Relaxed point defects in Ti2CN (P63/mmc)

Each is one defect in a periodic cell, named by the atoms that it adds and removes. Nearby atoms may have rearranged, and its site needn't be the most stable one. Unless it was free, the lattice is the bulk crystal's, which may come from another functional.

Cu in place of one Ti atom (C24CuN24Ti47), relaxed in r2SCAN:
96
Lattice="0 0 10.2272 9.0095 5.2016 0 -9.0095 5.2016 0" pbc="T T T"
C -6.02 5.209 0.006
C -3.003 5.204 0.009
C 0 5.186 0.006
C 3.003 5.204 0.009
C 6.02 5.209 0.006
C -4.503 7.801 0.009
C -1.503 7.802 0.009
C 1.503 7.802 0.009
C 4.503 7.801 0.009
Cu 0 1.734 0.911
Ti -2.974 1.742 1.217
Ti 2.974 1.742 1.217
Ti -4.513 4.34 1.224
Ti -1.494 4.305 1.217
Ti 1.494 4.305 1.217
Ti 4.513 4.34 1.224
Ti -7.53 4.356 1.217
Ti 7.53 4.356 1.217
Ti -3.003 6.935 1.227
Ti 0 6.926 1.224
Ti 3.003 6.935 1.227
N -2.995 3.463 2.552
N 2.995 3.463 2.552
N 0 3.579 2.648
N -7.412 6.013 2.648
N 7.412 6.013 2.648
N -4.493 6.064 2.561
N -1.504 6.081 2.561
N 1.504 6.081 2.561
N 4.493 6.064 2.561
N -3.013 8.661 2.561
N 0 8.679 2.552
N 3.013 8.661 2.561
Ti 0 1.734 3.76
Ti -4.5 4.332 3.904
Ti -1.486 4.331 3.898
Ti 1.486 4.331 3.898
Ti 4.5 4.332 3.904
Ti -7.503 4.35 3.898
Ti 7.503 4.35 3.898
Ti -6.018 6.924 3.898
Ti -3.003 6.935 3.906
Ti 0 6.941 3.904
Ti 3.003 6.935 3.906
Ti 6.018 6.924 3.898
C 0 0.009 5.1
C -4.507 2.602 5.122
C -1.494 2.596 5.1
C 1.494 2.596 5.1
C 4.507 2.602 5.122
C -6 5.198 5.13
C -3.005 5.203 5.122
C 0 5.209 5.13
C 3.005 5.203 5.122
C 6 5.198 5.13
C -1.502 7.8 5.122
C 1.502 7.8 5.122
Ti -1.493 0.872 6.32
Ti 1.493 0.872 6.32
Ti -2.999 3.465 6.328
Ti 0 3.458 6.32
Ti 2.999 3.465 6.328
Ti -4.511 6.076 6.339
Ti -1.505 6.06 6.339
Ti 1.505 6.06 6.339
Ti 4.511 6.076 6.339
Ti -2.994 8.671 6.339
Ti 0 8.674 6.328
Ti 2.994 8.671 6.339
N 0 1.734 7.664
N -7.501 4.33 7.667
N -4.498 4.331 7.683
N -1.502 4.343 7.667
N 1.502 4.343 7.667
N 4.498 4.331 7.683
N 7.501 4.33 7.667
N -5.998 6.931 7.667
N -3.003 6.935 7.68
N 0 6.943 7.683
N 3.003 6.935 7.68
N 5.998 6.931 7.667
Ti -1.501 0.867 9.011
Ti 1.501 0.867 9.011
Ti -3.023 3.479 9.003
Ti 0 3.468 9.011
Ti 3.023 3.479 9.003
Ti -4.51 6.076 9.017
Ti -1.505 6.06 9.017
Ti 1.505 6.06 9.017
Ti 4.51 6.076 9.017
Ti 0 8.646 9.003
Ti -2.993 8.67 9.017
Ti 2.993 8.67 9.017
C -1.549 2.628 10.187
C 1.549 2.628 10.187
C 0 10.349 10.187

Cu in place of one C atom (C23CuN24Ti48), relaxed in r2SCAN:
96
Lattice="0 0 10.2272 9.0095 5.2016 0 -9.0095 5.2016 0" pbc="T T T"
Cu 0.005 0.003 0.001
C -4.502 2.602 0.001
C -1.496 2.598 0.001
C 1.502 2.598 0.001
C 4.507 2.602 0.001
C -6.009 5.203 0.001
C -3 5.203 0.001
C 0.003 5.203 0.001
C 3.006 5.203 0.001
C 6.014 5.203 0.001
C -1.496 7.808 0.001
C 1.502 7.808 0.001
Ti -2.992 1.73 1.205
Ti 2.997 1.73 1.205
Ti -4.465 4.335 1.216
Ti 4.471 4.335 1.216
Ti -1.516 4.369 1.216
Ti 1.522 4.369 1.216
Ti -3.02 6.906 1.216
Ti 0.003 6.947 1.205
Ti 3.026 6.906 1.216
Ti 0.003 1.912 1.342
Ti -7.352 4.248 1.342
Ti 7.358 4.248 1.341
N -1.5 0.869 2.573
N 1.505 0.869 2.573
N -5.99 3.461 2.567
N -3 3.473 2.56
N 0.003 3.485 2.567
N 3.006 3.473 2.56
N 5.996 3.462 2.567
N -4.499 6.068 2.56
N -1.502 6.068 2.56
N 1.507 6.068 2.56
N 4.504 6.068 2.56
N 0.003 8.67 2.573
Ti -3.004 1.737 3.892
Ti 0.002 1.726 3.928
Ti 3.008 1.737 3.892
Ti -7.514 4.341 3.928
Ti -4.498 4.338 3.902
Ti -1.504 4.339 3.902
Ti 1.508 4.339 3.902
Ti 4.502 4.338 3.902
Ti 7.518 4.341 3.927
Ti -3.001 6.931 3.902
Ti 0.002 6.933 3.892
Ti 3.006 6.931 3.902
C 0.002 0.001 5.115
C -4.502 2.602 5.115
C -1.502 2.607 5.115
C 1.507 2.607 5.115
C 4.507 2.602 5.114
C -5.998 5.203 5.115
C -3.001 5.203 5.114
C 0.002 5.203 5.115
C 3.005 5.203 5.114
C 6.003 5.203 5.115
C -1.502 7.799 5.114
C 1.507 7.799 5.115
Ti -1.491 0.864 6.302
Ti 1.496 0.864 6.302
Ti -6.001 3.467 6.337
Ti -3.001 3.474 6.327
Ti 0.002 3.472 6.337
Ti 3.006 3.474 6.327
Ti 6.006 3.467 6.337
Ti -4.498 6.068 6.327
Ti -1.504 6.067 6.327
Ti 1.508 6.067 6.327
Ti 4.502 6.067 6.327
Ti 0.002 8.68 6.302
N -3.014 1.743 7.662
N 0.003 1.736 7.656
N 3.019 1.743 7.662
N -7.505 4.336 7.656
N -4.499 4.338 7.669
N -1.502 4.338 7.669
N 1.507 4.338 7.669
N 4.504 4.338 7.669
N 7.51 4.336 7.656
N -3 6.933 7.669
N 0.003 6.922 7.662
N 3.006 6.933 7.669
Ti -1.651 0.957 8.888
Ti 1.658 0.957 8.887
Ti 0.003 8.495 8.888
Ti -6.012 3.474 9.025
Ti -3.02 3.501 9.013
Ti 0.003 3.459 9.025
Ti 3.025 3.501 9.013
Ti 6.018 3.474 9.024
Ti -1.516 6.038 9.013
Ti 1.522 6.038 9.013
Ti -4.465 6.071 9.013
Ti 4.471 6.071 9.013

Cu in place of one N atom (C24CuN23Ti48), relaxed in r2SCAN:
96
Lattice="0 0 10.2272 9.0095 5.2016 0 -9.0095 5.2016 0" pbc="T T T"
C -4.497 2.598 0.003
C 4.502 2.598 0.003
C -5.973 5.185 0.029
C -2.995 5.2 0.003
C 0.003 5.239 0.029
C 3 5.2 0.003
C 5.978 5.185 0.029
C -1.5 7.811 0.003
C 1.505 7.811 0.003
Ti -3.015 1.741 1.23
Ti 0.003 1.735 1.198
Ti -4.494 4.332 1.223
Ti -1.512 4.345 1.23
Ti 1.517 4.345 1.23
Ti 4.499 4.332 1.223
Ti -5.99 6.943 1.23
Ti -3 6.937 1.22
Ti 0.003 6.946 1.223
Ti 3.006 6.937 1.22
Ti -1.501 9.523 1.23
Ti 1.506 9.522 1.23
N -1.496 0.87 2.558
N 1.501 0.87 2.558
N -6.002 3.466 2.558
N -2.987 3.462 2.558
N 0.003 3.466 2.558
N 2.992 3.461 2.558
N -4.499 6.069 2.558
N -1.5 6.073 2.558
N 1.505 6.074 2.558
N 4.504 6.069 2.558
N -3.003 8.668 2.558
N 0.003 8.686 2.558
Ti -3.014 1.741 3.885
Ti 0.003 1.735 3.917
Ti -4.494 4.332 3.892
Ti -1.512 4.345 3.885
Ti 1.517 4.345 3.885
Ti 4.499 4.332 3.892
Ti -5.99 6.943 3.885
Ti -3.001 6.937 3.896
Ti 0.003 6.946 3.892
Ti 3.006 6.937 3.896
Ti -1.501 9.523 3.885
Ti 1.506 9.522 3.885
C 0.003 0.003 5.121
C -4.497 2.598 5.112
C -1.498 2.602 5.121
C 1.503 2.601 5.12
C 4.502 2.599 5.112
C -5.973 5.186 5.087
C -2.995 5.2 5.112
C 0.003 5.238 5.087
C 3 5.2 5.112
C 5.978 5.185 5.086
C -1.5 7.811 5.112
C 1.505 7.81 5.112
Ti -2.993 3.465 6.327
Ti 2.998 3.465 6.327
Ti 0.003 3.645 6.261
Ti -7.353 5.982 6.261
Ti 7.358 5.982 6.261
Ti -4.467 6.064 6.332
Ti -1.511 6.104 6.332
Ti 1.516 6.104 6.332
Ti 4.473 6.063 6.332
Ti -3.024 8.644 6.332
Ti 3.029 8.644 6.332
Ti 0.003 8.68 6.327
Cu 0.002 1.735 7.671
N -4.476 4.321 7.671
N 4.482 4.321 7.671
N -7.477 4.355 7.671
N -1.469 4.352 7.671
N 1.473 4.351 7.671
N 7.482 4.355 7.671
N -6.006 6.903 7.671
N -3 6.937 7.671
N 3.006 6.937 7.671
N 6.012 6.903 7.671
N 0.003 6.967 7.671
Ti -2.993 3.465 9.016
Ti 2.998 3.465 9.016
Ti -4.467 6.064 9.011
Ti -1.511 6.104 9.011
Ti 1.516 6.103 9.011
Ti 4.473 6.063 9.011
Ti -3.024 8.644 9.011
Ti 3.029 8.644 9.011
Ti 0.003 8.68 9.016
Ti 0.003 3.645 9.081
Ti -7.353 5.982 9.081
Ti 7.358 5.982 9.081
C 0.003 0.003 10.222
C -1.498 2.602 10.222
C 1.503 2.601 10.222
